Relaxed point defects in In2SnO5 (Pnma)

Each is one defect in a periodic cell, named by the atoms that it adds and removes. Nearby atoms may have rearranged, and its site needn't be the most stable one. Unless it was free, the lattice is the bulk crystal's, which may come from another functional.

One interstitial Co atom (CoIn32O80Sn16, charge +3), loosely relaxed in r2SCAN:
129
Lattice="7.2391 -7.3507 0 7.2391 7.3507 0 0 0 15.1287" pbc="T T T"
O 8.23 -4.821 0.08
O 1.151 -0.895 0.121
O 8.188 -0.755 0.061
O 8.354 2.816 0.078
O 4.496 -0.943 0.532
O 11.573 2.734 0.507
In 8.031 -2.783 0.821
O 3.976 2.788 0.762
Sn 4.694 -2.794 1.097
Sn 11.754 -2.74 1.088
Sn 4.573 0.926 1.087
Sn 11.706 0.871 1.071
O 11 -0.968 1.269
In 7.884 1.098 1.349
In 8.157 4.638 1.296
In 7.868 -6.538 1.43
O 6.27 -3.172 2.298
O 9.544 -2.956 2.29
O 2.895 0.776 2.309
O 9.946 1.122 2.271
O 3.044 -2.74 2.35
O 13.031 0.824 2.594
O 5.938 0.988 2.603
O 7.879 2.992 2.733
O 5.468 4.578 2.801
O 7.906 6.332 2.775
O 7.908 -1.025 3.069
O 7.973 -4.875 3.215
Co 7.917 -2.914 3.4
In 9.918 -0.763 3.479
In 2.724 2.525 3.605
In 2.609 -0.975 3.661
In 9.761 2.824 3.664
In 13.375 -0.998 3.932
In 6.154 2.869 3.931
In 6.075 -4.867 3.977
In 6.302 -0.615 4.26
O 9.26 -2.791 4.688
O 6.649 -2.857 4.837
O 4.381 -1.006 4.802
O 11.45 -0.952 4.839
O 11.498 2.796 4.828
O 9.439 1.028 4.943
O 4.251 2.818 4.906
O 2.293 0.759 5.031
O 9.432 4.62 4.986
O 13.622 0.743 5.301
O 6.397 1.229 5.33
O 6.457 4.615 5.3
In 4.195 -2.753 6.186
In 11.486 0.876 6.206
In 11.687 -2.738 6.305
In 4.233 0.981 6.256
Sn 8.13 -2.743 6.376
O 7.484 -0.887 6.395
Sn 8.113 -6.449 6.468
Sn 8.148 0.957 6.479
Sn 8.124 4.608 6.51
O 7.658 -4.589 6.785
O 7.949 2.783 7.121
O 7.883 6.43 7.095
O 4.612 -4.604 7.43
O 4.6 -0.852 7.438
O 9.815 -2.701 7.529
O 11.93 -0.891 7.504
O 4.667 2.742 7.538
O 9.805 0.81 7.684
O 2.535 1.005 7.729
O 9.848 4.621 7.717
O 6.636 -2.708 7.967
O 6.56 4.592 8.132
O 6.737 -6.414 8.222
O 6.796 0.893 8.185
Sn 6.353 -4.558 8.595
Sn 6.292 -0.915 8.64
Sn 6.399 2.744 8.714
Sn 6.397 6.443 8.718
In 10.175 2.76 8.946
In 2.911 -0.895 8.962
In 10.228 -0.929 8.968
In 2.955 2.768 8.968
O 8.055 -4.54 9.807
O 8.048 -0.966 9.762
O 8.071 2.775 9.918
O 8.068 6.413 9.93
O 5.05 -4.603 10.122
O 5.011 -0.894 10.149
O 12.305 -0.922 10.227
O 5.087 2.752 10.233
O 2.967 -2.762 10.341
O 10.228 -2.758 10.267
O 10.197 0.905 10.323
O 2.957 0.947 10.356
In 8.303 -2.766 11.108
In 8.289 0.915 11.137
In 1.066 0.94 11.175
In 8.351 4.591 11.24
In 4.717 -2.773 11.415
In 4.681 0.948 11.487
In 11.932 0.911 11.451
In 4.701 4.593 11.496
O 6.591 -2.783 12.227
O 6.58 -6.458 12.331
O 6.575 0.939 12.322
O 8.605 -0.915 12.421
O 6.615 4.601 12.393
O 8.678 -4.597 12.507
O 1.446 -0.908 12.548
O 8.704 2.725 12.533
O 4.462 -0.942 12.755
O 11.698 2.727 12.763
O 11.638 -1.001 12.869
O 4.442 2.856 12.866
In 6.546 -4.668 13.638
In 6.492 -0.863 13.654
In 6.638 2.799 13.688
In 6.653 6.412 13.704
Sn 9.881 -0.899 13.912
Sn 2.828 -0.931 14.003
Sn 2.752 2.72 14.025
Sn 10.069 2.75 14.012
O 3.266 0.899 14.473
O 10.395 0.861 14.524
O 3.078 -2.754 14.61
O 10.047 -2.721 14.637
O 6.259 -2.785 14.766
O 13.383 0.704 15.017
O 6.217 1.11 14.981
O 6.201 4.671 15.096

One interstitial Co atom (CoIn32O80Sn16, charge +1), loosely relaxed in r2SCAN:
129
Lattice="7.2391 -7.3507 0 7.2391 7.3507 0 0 0 15.1287" pbc="T T T"
O 8.274 -4.808 0.072
O 1.099 -0.945 0.129
O 8.274 -0.72 0.072
O 8.336 2.773 0.127
O 11.356 -1.003 0.526
O 4.111 2.828 0.535
O 4.2 -0.91 0.678
O 11.446 2.734 0.669
In 8.228 -2.763 0.906
Sn 4.606 -2.764 1.1
Sn 11.719 0.85 1.067
Sn 4.484 0.974 1.068
Sn 4.607 4.588 1.167
In 7.865 -6.492 1.409
In 7.864 0.969 1.406
In 7.99 4.589 1.399
O 2.856 -2.764 2.316
O 10.021 0.862 2.287
O 2.787 0.961 2.29
O 10.212 -2.758 2.368
O 12.987 0.801 2.631
O 5.756 1.023 2.63
O 5.935 4.591 2.636
O 5.765 -2.773 2.72
O 7.904 2.739 2.795
O 7.905 6.442 2.798
O 7.809 -4.698 3
O 7.806 -0.837 3.003
Co 7.594 -2.766 3.216
In 9.823 -4.64 3.635
In 2.571 -0.917 3.601
In 9.82 -0.885 3.639
In 9.803 2.742 3.604
In 13.39 -0.967 3.963
In 6.148 2.796 3.959
In 6.066 -4.811 4.072
In 6.078 -0.712 4.088
O 8.999 -2.765 4.61
O 11.48 -1.045 4.873
O 4.212 -0.847 4.854
O 11.442 2.666 4.855
O 4.24 2.874 4.872
O 9.49 4.589 4.946
O 2.189 0.912 4.977
O 9.42 0.912 4.974
O 6.277 -2.778 5.295
O 13.609 0.774 5.327
O 6.365 1.065 5.328
O 6.49 4.587 5.258
In 4.284 -2.765 6.198
In 11.454 0.862 6.224
In 4.213 0.963 6.224
Sn 8.064 -2.763 6.413
In 11.753 -2.763 6.365
Sn 8.182 4.588 6.446
Sn 0.873 0.882 6.491
Sn 8.11 0.941 6.492
O 7.677 -4.615 6.834
O 7.637 -0.911 6.794
O 7.833 2.787 7.036
O 7.827 6.388 7.032
O 4.653 -4.637 7.475
O 9.836 -2.756 7.493
O 4.653 -0.888 7.474
O 11.899 -0.852 7.522
O 4.655 2.676 7.526
O 2.55 0.925 7.715
O 9.787 0.891 7.711
O 9.857 4.588 7.7
O 6.426 4.586 8.05
O 6.763 -2.763 8.203
O 6.797 -6.447 8.261
O 6.806 0.919 8.265
Sn 6.365 -4.604 8.659
Sn 6.363 -0.923 8.657
Sn 6.392 2.754 8.719
Sn 6.393 6.419 8.717
In 2.986 -0.933 8.982
In 10.197 -0.914 8.96
In 2.95 2.736 8.958
In 10.222 2.758 8.98
O 8.095 -4.598 9.844
O 8.097 -0.932 9.838
O 8.086 2.819 9.895
O 8.085 6.357 9.895
O 5.076 -4.613 10.186
O 10.231 -2.766 10.247
O 5.078 -0.916 10.186
O 12.309 -0.924 10.214
O 5.074 2.746 10.218
O 10.219 0.925 10.348
O 3.014 -2.762 10.358
O 2.982 0.899 10.351
In 8.331 -2.765 11.145
In 1.079 0.902 11.175
In 8.314 0.923 11.17
In 8.374 4.588 11.248
In 4.742 -2.764 11.5
In 4.703 0.913 11.507
In 11.941 0.909 11.504
In 4.723 4.585 11.459
O 6.599 -6.484 12.348
O 6.634 -2.767 12.323
O 6.601 0.956 12.348
O 6.62 4.59 12.361
O 8.667 -4.629 12.468
O 1.465 -0.926 12.535
O 8.664 -0.899 12.467
O 8.702 2.75 12.534
O 11.681 -1.01 12.805
O 4.488 -0.927 12.811
O 11.725 2.746 12.811
O 4.444 2.836 12.807
In 6.579 -4.648 13.696
In 6.581 -0.881 13.692
In 6.616 2.778 13.728
In 6.616 6.397 13.731
Sn 2.791 -0.936 14.038
Sn 9.995 -0.902 13.956
Sn 2.756 2.726 13.959
Sn 10.029 2.762 14.036
O 3.217 0.905 14.427
O 10.443 0.919 14.435
O 3.199 -2.763 14.505
O 9.848 -2.763 14.542
O 6.269 -2.762 14.939
O 13.429 0.828 15.015
O 6.191 0.997 15.014
O 6.246 4.587 15.029

One interstitial Co atom (CoIn32O80Sn16, charge +2, atomic moments summing to 1 μB), loosely relaxed in r2SCAN:
129
Lattice="7.2391 -7.3507 0 7.2391 7.3507 0 0 0 15.1287" pbc="T T T"
O 8.267 -4.799 0.072
O 1.103 -0.968 0.124
O 8.267 -0.729 0.071
O 8.342 2.791 0.123
O 11.284 -0.988 0.59
O 4.044 2.81 0.593
O 4.257 -0.917 0.668
O 11.494 2.739 0.667
In 8.219 -2.764 0.786
Sn 4.632 -2.765 1.116
Sn 11.731 0.86 1.082
Sn 4.494 0.963 1.084
Sn 4.52 4.587 1.163
In 7.87 -6.524 1.396
In 7.869 0.996 1.397
In 7.971 4.588 1.388
O 2.911 -2.764 2.33
O 9.986 -2.763 2.304
O 2.778 0.92 2.296
O 10.015 0.9 2.295
O 13.02 0.805 2.631
O 5.782 1.02 2.634
O 5.913 -2.775 2.668
O 5.785 4.589 2.673
O 7.894 2.796 2.784
O 7.895 6.381 2.786
O 7.832 -4.679 2.996
O 7.827 -0.851 2.996
Co 7.706 -2.767 3.175
In 2.569 -0.939 3.61
In 9.805 2.761 3.61
In 9.823 -4.7 3.658
In 9.82 -0.828 3.659
In 13.379 -0.978 3.962
In 6.139 2.807 3.96
In 6.103 -4.825 4.102
In 6.114 -0.697 4.12
O 8.997 -2.761 4.618
O 4.229 -0.849 4.842
O 11.463 2.67 4.841
O 11.467 -1.041 4.875
O 4.227 2.87 4.876
O 2.179 0.879 4.979
O 9.412 0.945 4.976
O 9.492 4.588 4.952
O 6.287 -2.771 5.262
O 13.613 0.752 5.328
O 6.37 1.087 5.331
O 6.489 4.588 5.26
In 4.29 -2.764 6.19
In 11.457 0.871 6.231
In 4.217 0.956 6.233
Sn 8.066 -2.762 6.421
In 11.756 -2.763 6.38
Sn 8.182 4.588 6.45
Sn 0.873 0.876 6.503
Sn 8.112 0.95 6.505
O 7.608 -0.905 6.749
O 7.638 -4.619 6.781
O 7.839 2.793 7.055
O 7.834 6.384 7.05
O 4.653 -4.632 7.47
O 9.831 -2.756 7.5
O 4.652 -0.892 7.471
O 11.898 -0.846 7.524
O 4.655 2.672 7.527
O 2.55 0.933 7.715
O 9.789 0.887 7.714
O 9.863 4.589 7.698
O 6.409 4.587 8.048
O 6.767 -2.761 8.185
O 6.804 -6.446 8.267
O 6.809 0.92 8.268
Sn 6.364 -4.602 8.651
Sn 6.363 -0.923 8.652
Sn 6.391 2.757 8.721
Sn 6.392 6.419 8.72
In 2.979 -0.937 8.98
In 10.201 -0.914 8.969
In 2.956 2.737 8.968
In 10.217 2.763 8.979
O 8.093 -4.591 9.839
O 8.095 -0.936 9.835
O 8.081 2.822 9.901
O 8.08 6.353 9.901
O 5.079 -4.608 10.182
O 5.08 -0.919 10.184
O 12.308 -0.926 10.219
O 5.071 2.748 10.222
O 10.232 -2.765 10.259
O 2.981 0.896 10.348
O 10.22 0.929 10.346
O 3.013 -2.762 10.359
In 8.329 -2.764 11.144
In 1.076 0.897 11.166
In 8.314 0.927 11.164
In 8.373 4.588 11.251
In 4.745 -2.765 11.49
In 4.708 0.912 11.493
In 11.947 0.91 11.491
In 4.721 4.585 11.469
O 6.601 -6.487 12.345
O 6.634 -2.764 12.33
O 6.602 0.959 12.346
O 6.618 4.588 12.376
O 8.662 -4.635 12.472
O 1.466 -0.929 12.538
O 8.662 -0.893 12.47
O 8.705 2.752 12.537
O 11.69 -0.998 12.816
O 4.492 -0.921 12.809
O 11.731 2.743 12.808
O 4.452 2.82 12.818
In 6.57 -4.667 13.679
In 6.571 -0.86 13.678
In 6.619 2.786 13.728
In 6.618 6.387 13.729
Sn 10.002 -0.883 13.948
Sn 2.762 2.705 13.949
Sn 2.8 -0.948 14.032
Sn 10.038 2.771 14.032
O 3.226 -2.764 14.52
O 9.898 -2.764 14.51
O 3.199 0.891 14.463
O 10.437 0.932 14.463
O 6.288 -2.764 14.938
O 13.433 0.802 15.017
O 6.194 1.02 15.018
O 6.199 4.586 15.061

One interstitial Co atom (CoIn32O80Sn16, charge +4, atomic moments summing to 1 μB), loosely relaxed in r2SCAN:
129
Lattice="7.2391 -7.3507 0 7.2391 7.3507 0 0 0 15.1287" pbc="T T T"
O 8.229 -4.831 0.114
O 1.162 -0.921 0.093
O 8.184 -0.754 0.07
O 8.376 2.817 0.059
O 4.525 -0.943 0.526
O 11.596 2.725 0.514
In 8.022 -2.782 0.829
O 3.916 2.799 0.902
Sn 4.593 4.61 1.049
Sn 4.701 -2.796 1.102
Sn 4.577 0.926 1.087
Sn 11.715 0.855 1.061
O 11.032 -0.992 1.332
In 7.885 1.126 1.319
In 8.206 4.624 1.281
In 7.867 -6.601 1.372
O 6.301 -3.149 2.322
O 2.868 0.741 2.291
O 9.945 1.119 2.256
O 9.453 -2.928 2.366
O 3.056 -2.748 2.355
O 13.077 0.836 2.564
O 5.947 0.967 2.604
O 7.878 2.984 2.713
O 5.477 4.574 2.796
O 7.907 6.314 2.753
O 7.892 -1.089 3.095
O 7.983 -4.762 3.295
In 9.932 -0.737 3.449
Co 7.913 -2.908 3.499
In 2.769 2.494 3.537
In 2.598 -0.988 3.671
In 9.747 2.815 3.668
In 13.379 -1.011 3.923
In 6.157 2.877 3.927
In 6.043 -4.891 3.967
In 6.282 -0.581 4.265
O 9.231 -2.779 4.733
O 4.374 -1.015 4.81
O 11.447 -0.952 4.825
O 11.482 2.78 4.833
O 6.647 -2.88 4.863
O 9.411 1.009 4.912
O 4.236 2.835 4.889
O 2.285 0.773 5.008
O 9.425 4.613 4.983
O 13.625 0.743 5.281
O 6.379 1.252 5.333
O 6.458 4.615 5.292
In 4.175 -2.752 6.196
In 11.488 0.87 6.209
In 11.703 -2.735 6.312
O 7.469 -0.882 6.324
In 4.223 0.991 6.258
Sn 8.121 -2.73 6.446
Sn 8.112 -6.441 6.459
Sn 8.143 0.957 6.472
Sn 8.118 4.609 6.51
O 7.646 -4.585 6.794
O 7.95 2.781 7.116
O 7.878 6.436 7.078
O 4.613 -4.59 7.428
O 4.595 -0.855 7.446
O 9.825 -2.692 7.543
O 11.931 -0.888 7.496
O 4.665 2.746 7.532
O 9.804 0.806 7.668
O 2.532 1.012 7.721
O 9.834 4.625 7.718
O 6.658 -2.69 8.004
O 6.55 4.593 8.116
O 6.726 -6.413 8.21
O 6.789 0.889 8.164
Sn 6.349 -4.559 8.597
Sn 6.27 -0.9 8.668
Sn 6.401 2.743 8.705
Sn 6.399 6.444 8.708
In 10.172 2.762 8.94
In 2.902 -0.889 8.958
In 10.236 -0.922 8.974
In 2.96 2.768 8.974
O 8.051 -4.542 9.813
O 8.04 -0.949 9.77
O 8.069 2.772 9.91
O 8.068 6.417 9.92
O 5.046 -4.601 10.122
O 4.993 -0.882 10.166
O 12.302 -0.923 10.217
O 5.085 2.752 10.227
O 2.971 -2.762 10.332
O 10.218 -2.757 10.274
O 10.196 0.906 10.316
O 2.954 0.959 10.356
In 8.291 -2.762 11.103
In 8.288 0.918 11.133
In 1.063 0.944 11.166
In 8.357 4.592 11.222
In 4.714 -2.775 11.412
In 11.934 0.911 11.437
In 4.677 0.957 11.491
In 4.697 4.591 11.487
O 6.583 -2.776 12.23
O 6.58 -6.464 12.321
O 6.576 0.946 12.323
O 8.589 -0.919 12.433
O 6.619 4.597 12.366
O 8.659 -4.588 12.535
O 1.462 -0.906 12.536
O 8.722 2.726 12.525
O 4.47 -0.931 12.758
O 11.708 2.719 12.763
O 11.632 -1.012 12.866
O 4.431 2.864 12.886
In 6.549 -4.669 13.628
In 6.493 -0.867 13.65
In 6.662 2.796 13.655
In 6.666 6.404 13.661
Sn 9.878 -0.909 13.907
Sn 2.844 -0.93 13.995
Sn 2.742 2.724 14.043
Sn 10.089 2.746 14.008
O 10.394 0.847 14.536
O 3.265 0.907 14.5
O 3.094 -2.755 14.62
O 10.075 -2.72 14.681
O 6.261 -2.798 14.773
O 13.384 0.671 14.996
O 6.21 1.147 14.984
O 6.244 4.65 15.058

One interstitial Ni atom (In32NiO80Sn16, charge +2), relaxed in r2SCAN:
129
Lattice="7.2391 -7.3507 0 7.2391 7.3507 0 0 0 15.1287" pbc="T T T"
O 8.252 -4.637 0.077
O 1.05 -0.92 0.119
O 8.233 -0.915 0.072
O 8.253 2.798 0.076
O 4.236 -0.918 0.516
O 4.062 2.727 0.685
O 11.308 2.787 0.683
O 11.251 -0.918 0.966
Sn 4.505 -2.732 1.101
Sn 4.502 0.896 1.1
Sn 11.787 0.971 1.06
Sn 4.543 4.543 1.061
In 7.807 -2.879 1.338
In 7.805 1.041 1.337
In 7.923 -6.474 1.384
In 7.92 4.635 1.385
Ni 9.761 -0.914 2.017
O 9.896 -2.777 2.11
O 9.899 0.948 2.106
O 2.827 -2.695 2.319
O 2.826 0.855 2.321
O 5.905 -2.689 2.564
O 5.901 0.853 2.563
O 13.005 0.928 2.633
O 5.765 4.584 2.63
O 7.9 -4.675 2.752
O 8.071 -0.914 2.819
O 7.9 2.835 2.753
O 7.862 6.431 2.786
In 9.799 -4.678 3.624
In 9.801 2.832 3.618
In 2.537 -0.921 3.661
In 6.2 -4.605 3.943
In 13.343 -0.919 3.914
In 6.196 2.767 3.94
In 6.25 -0.917 3.988
In 9.592 -0.928 4.389
O 11.547 2.823 4.746
O 4.312 -0.918 4.783
O 4.307 2.69 4.75
O 9.496 -3.011 4.98
O 11.541 -0.927 4.969
O 2.183 0.88 4.97
O 9.511 1.163 4.985
O 9.427 4.628 4.968
O 6.442 -2.796 5.235
O 6.447 0.961 5.232
O 6.423 -6.441 5.263
O 6.427 4.599 5.256
O 8.192 -0.92 6.015
In 4.277 -2.74 6.145
In 4.274 0.899 6.146
In 11.618 -2.811 6.264
In 11.602 0.974 6.251
Sn 8.102 -6.453 6.484
Sn 8.137 -2.815 6.471
Sn 8.138 0.976 6.47
Sn 8.104 4.611 6.476
O 7.74 -4.623 6.989
O 7.746 2.785 6.994
O 7.787 6.428 7.041
O 4.671 -4.53 7.443
O 4.668 2.681 7.444
O 4.638 -0.922 7.472
O 11.884 -0.907 7.524
O 9.818 -2.746 7.695
O 2.568 0.922 7.69
O 9.811 0.909 7.7
O 9.808 4.585 7.689
O 6.788 -2.635 8.08
O 6.785 0.797 8.076
O 6.634 -6.416 8.222
O 6.587 4.575 8.188
Sn 6.375 -4.533 8.652
Sn 6.374 2.693 8.653
Sn 6.348 6.43 8.715
Sn 6.237 -0.918 8.802
In 2.878 -0.922 8.946
In 10.237 -0.918 8.993
In 2.96 2.743 8.966
In 10.2 2.767 8.966
O 8.027 -0.919 9.841
O 8.047 -4.549 9.863
O 8.043 2.718 9.862
O 8.047 6.42 9.898
O 5.049 -4.539 10.158
O 4.934 -0.92 10.239
O 12.286 -0.92 10.24
O 5.047 2.699 10.158
O 2.938 -2.776 10.348
O 10.212 -2.76 10.34
O 2.935 0.933 10.347
O 10.212 0.924 10.343
In 8.302 -2.758 11.173
In 1.053 0.935 11.178
In 8.3 0.92 11.172
In 8.296 4.573 11.186
In 4.643 -2.78 11.539
In 4.64 0.94 11.538
In 11.927 0.924 11.504
In 4.686 4.589 11.504
O 6.587 -6.41 12.344
O 6.569 -2.739 12.323
O 6.567 0.902 12.322
O 6.586 4.569 12.345
O 8.643 -0.919 12.444
O 8.663 -4.561 12.507
O 1.39 -0.92 12.516
O 8.666 2.721 12.507
O 4.422 -0.918 12.807
O 11.695 -0.92 12.847
O 11.679 2.743 12.822
O 4.436 2.769 12.822
In 6.59 -4.594 13.677
In 6.516 -0.918 13.714
In 6.588 2.756 13.677
In 6.616 6.431 13.684
Sn 9.924 -0.919 13.936
Sn 2.735 -0.92 14.004
Sn 9.976 2.74 14.028
Sn 2.733 2.773 14.026
O 3.075 -2.761 14.485
O 10.408 -2.719 14.476
O 3.071 0.923 14.487
O 10.415 0.881 14.472
O 6.177 -2.813 14.968
O 13.436 0.872 15.001
O 6.174 0.979 14.968
O 6.193 4.639 15.002

One interstitial Ni atom (In32NiO80Sn16, charge +4), loosely relaxed in r2SCAN:
129
Lattice="7.2391 -7.3507 0 7.2391 7.3507 0 0 0 15.1287" pbc="T T T"
O 8.203 -0.781 0.049
O 8.173 -4.88 0.084
O 1.179 -1.137 0.08
O 8.419 2.773 0.12
O 11.79 2.643 0.44
O 4.495 -0.967 0.573
In 8.002 -2.807 0.836
Sn 4.696 -2.851 1.075
Sn 11.754 0.786 1.082
Sn 4.543 0.911 1.092
Sn 4.602 4.57 1.056
In 0.654 0.577 1.258
O 3.874 2.785 1.313
In 7.891 1.038 1.371
In 8.001 4.511 1.393
O 11.06 -1.053 1.485
O 2.743 0.646 2.225
O 6.368 -3.221 2.342
O 3.088 -2.83 2.345
O 10.054 1.149 2.281
O 9.322 -2.999 2.42
O 13.219 0.848 2.513
O 5.797 4.573 2.638
O 5.835 0.977 2.655
O 7.902 2.811 2.778
O 7.936 6.246 2.763
O 7.876 -0.92 2.986
In 2.763 2.447 3.377
In 9.909 -0.633 3.539
Ni 7.904 -2.763 3.568
In 2.609 -1.038 3.655
In 9.794 2.821 3.696
In 6.071 -4.872 3.889
In 13.433 -1.01 3.936
O 8.075 -4.52 3.98
In 6.15 2.87 3.955
In 6.249 -0.523 4.226
O 9.199 -2.368 4.785
O 4.356 -1.016 4.799
O 11.514 -0.941 4.8
O 11.555 2.806 4.826
O 4.18 2.895 4.804
O 6.612 -2.617 4.911
O 2.313 0.752 4.971
O 9.45 1.026 4.973
O 9.427 4.59 4.978
O 13.625 0.764 5.244
O 6.457 4.601 5.305
O 6.387 1.248 5.386
In 4.213 -2.718 6.202
In 11.632 -2.718 6.245
In 11.547 0.889 6.245
In 4.191 1.046 6.236
Sn 8.109 -6.375 6.385
Sn 8.065 -2.682 6.462
Sn 8.165 0.992 6.53
Sn 8.136 4.649 6.521
O 7.471 -0.823 6.682
O 7.611 -4.539 6.819
O 7.871 6.498 7.026
O 8.017 2.816 7.145
O 4.564 -4.576 7.422
O 4.583 -0.739 7.438
O 9.788 -2.701 7.542
O 11.922 -0.937 7.483
O 4.68 2.811 7.507
O 2.62 -2.652 7.711
O 9.843 0.819 7.694
O 2.499 1.087 7.683
O 6.513 -2.692 7.999
O 6.617 -6.394 8.118
O 6.692 4.633 8.177
O 6.841 0.972 8.305
Sn 6.308 -4.552 8.597
Sn 6.284 -0.852 8.616
Sn 6.39 2.806 8.726
Sn 6.394 6.475 8.689
In 2.906 -0.833 8.936
In 2.927 2.802 8.943
In 10.145 2.785 8.927
In 10.221 -0.927 8.968
O 8.004 -4.549 9.805
O 8.025 -0.965 9.777
O 8.079 2.809 9.94
O 8.064 6.478 9.909
O 5.004 -4.609 10.119
O 5.004 -0.864 10.147
O 12.3 -0.929 10.205
O 5.071 2.77 10.231
O 10.187 -2.766 10.271
O 2.964 -2.73 10.321
O 10.173 0.882 10.328
O 2.939 0.992 10.333
In 8.236 -2.751 11.066
In 8.268 0.916 11.108
In 1.043 0.949 11.153
In 8.357 4.609 11.205
In 4.691 -2.759 11.394
In 11.928 0.898 11.413
In 4.675 0.945 11.458
In 4.677 4.565 11.47
O 6.541 -2.775 12.234
O 6.566 -6.492 12.333
O 6.574 0.945 12.325
O 6.612 4.558 12.324
O 8.569 -0.957 12.44
O 8.582 -4.576 12.499
O 1.482 -0.908 12.55
O 8.712 2.704 12.564
O 11.689 2.653 12.74
O 4.465 -0.872 12.768
O 11.61 -1.088 12.853
O 4.379 2.819 12.887
In 6.47 -4.679 13.636
In 6.5 -0.884 13.625
In 6.688 2.753 13.65
In 6.663 6.323 13.601
Sn 9.875 -0.965 13.9
Sn 2.863 -0.976 14.027
Sn 2.654 2.692 13.969
Sn 10.096 2.682 14.028
O 3.306 -2.82 14.498
O 10.426 0.775 14.57
O 3.188 0.918 14.583
O 10.122 -2.793 14.743
O 6.271 -2.775 14.777
O 13.392 0.462 15.011
O 6.197 1.146 15.033
O 6.187 4.524 14.984

One interstitial Ni atom (In32NiO80Sn16), loosely relaxed in r2SCAN:
129
Lattice="7.2391 -7.3507 0 7.2391 7.3507 0 0 0 15.1287" pbc="T T T"
O 8.226 -4.733 0.047
O 1.049 -1.003 0.062
O 8.239 -0.873 0.071
O 8.352 2.836 0.108
O 4.466 -0.935 0.405
O 11.566 2.743 0.47
O 11.397 -0.932 0.581
Sn 4.558 -2.77 1.066
Sn 4.533 0.895 1.066
Sn 11.778 0.91 1.063
Sn 11.643 -2.77 1.197
In 7.871 -6.555 1.329
In 7.927 -2.699 1.299
In 8.025 0.998 1.309
O 3.793 2.712 1.314
In 7.835 4.553 1.398
O 2.731 0.484 2.151
O 2.861 -2.812 2.254
O 9.905 -2.435 2.338
O 10.109 1.042 2.276
O 13.136 0.928 2.541
O 5.898 -2.747 2.565
O 7.997 -4.64 2.655
O 7.834 -0.65 2.734
O 5.76 4.586 2.664
O 5.474 0.95 2.815
O 7.859 2.73 2.763
O 7.863 6.305 2.757
In 2.88 2.163 3.389
In 2.54 -1.113 3.64
In 9.781 -0.673 3.611
In 9.796 2.782 3.632
In 6.249 -4.594 3.92
Ni 8.676 -3.381 3.861
In 6.145 -0.866 3.917
In 13.424 -0.931 3.948
In 6.152 2.761 3.978
O 11.571 2.776 4.739
O 4.273 -1.018 4.807
O 11.55 -0.778 4.763
O 2.261 0.712 4.92
O 4.238 2.758 4.871
O 9.384 4.513 4.932
O 9.426 1.031 4.965
O 9.427 -2.258 5.098
O 6.482 -6.405 5.202
O 6.426 -2.675 5.271
O 6.42 0.917 5.3
O 6.39 4.59 5.288
In 4.315 -2.758 6.173
In 11.479 -2.717 6.156
In 4.327 0.9 6.23
In 11.566 0.951 6.165
Sn 8.156 -6.414 6.402
Sn 8.074 -2.725 6.522
Sn 8.119 0.926 6.485
Sn 8.107 4.596 6.482
O 7.769 6.452 6.91
O 7.808 -4.593 6.984
O 7.77 2.76 6.98
O 7.809 -0.887 7.088
O 4.659 -4.581 7.414
O 11.879 -0.939 7.443
O 4.657 -0.911 7.468
O 4.652 2.804 7.499
O 9.795 -2.77 7.708
O 2.586 0.934 7.661
O 9.842 0.932 7.683
O 9.83 4.607 7.663
O 6.647 -6.431 8.117
O 6.661 -2.751 8.207
O 6.648 0.943 8.208
O 6.784 4.611 8.258
Sn 6.349 6.445 8.65
Sn 6.351 -4.605 8.66
Sn 6.352 -0.899 8.698
Sn 6.352 2.78 8.695
In 2.954 -0.903 8.941
In 10.167 -0.923 8.945
In 2.935 2.768 8.946
In 10.183 2.754 8.943
O 8.037 -4.601 9.865
O 8.036 -0.909 9.913
O 8.064 2.744 9.9
O 8.065 6.464 9.858
O 5.007 -4.61 10.142
O 5.02 -0.901 10.183
O 12.289 -0.933 10.179
O 5.075 2.776 10.244
O 2.958 -2.752 10.32
O 10.194 -2.761 10.343
O 10.189 0.892 10.343
O 2.974 0.955 10.327
In 8.289 -2.749 11.172
In 1.059 0.916 11.151
In 8.307 0.908 11.219
In 8.305 4.607 11.162
In 4.684 -2.756 11.458
In 4.694 0.942 11.497
In 11.924 0.89 11.462
In 4.678 4.59 11.499
O 6.572 -6.464 12.309
O 6.557 -2.763 12.313
O 6.583 0.919 12.409
O 6.598 4.607 12.365
O 8.625 -4.6 12.457
O 8.68 -0.961 12.518
O 1.45 -0.893 12.493
O 8.659 2.766 12.519
O 11.665 -0.969 12.825
O 4.443 -0.892 12.764
O 11.678 2.72 12.761
O 4.411 2.792 12.878
In 6.529 -4.64 13.705
In 6.53 -0.935 13.737
In 6.624 2.792 13.721
In 6.565 6.387 13.71
Sn 9.886 -4.62 13.97
Sn 9.991 -0.958 14.03
Sn 2.776 -0.91 13.989
Sn 10.024 2.765 13.991
O 3.17 -2.744 14.468
O 3.2 0.943 14.51
O 10.24 0.912 14.535
O 10.233 -2.83 14.645
O 13.436 0.806 14.941
O 6.291 -2.805 14.953
O 6.242 1.109 15.103
O 6.09 4.491 15.058
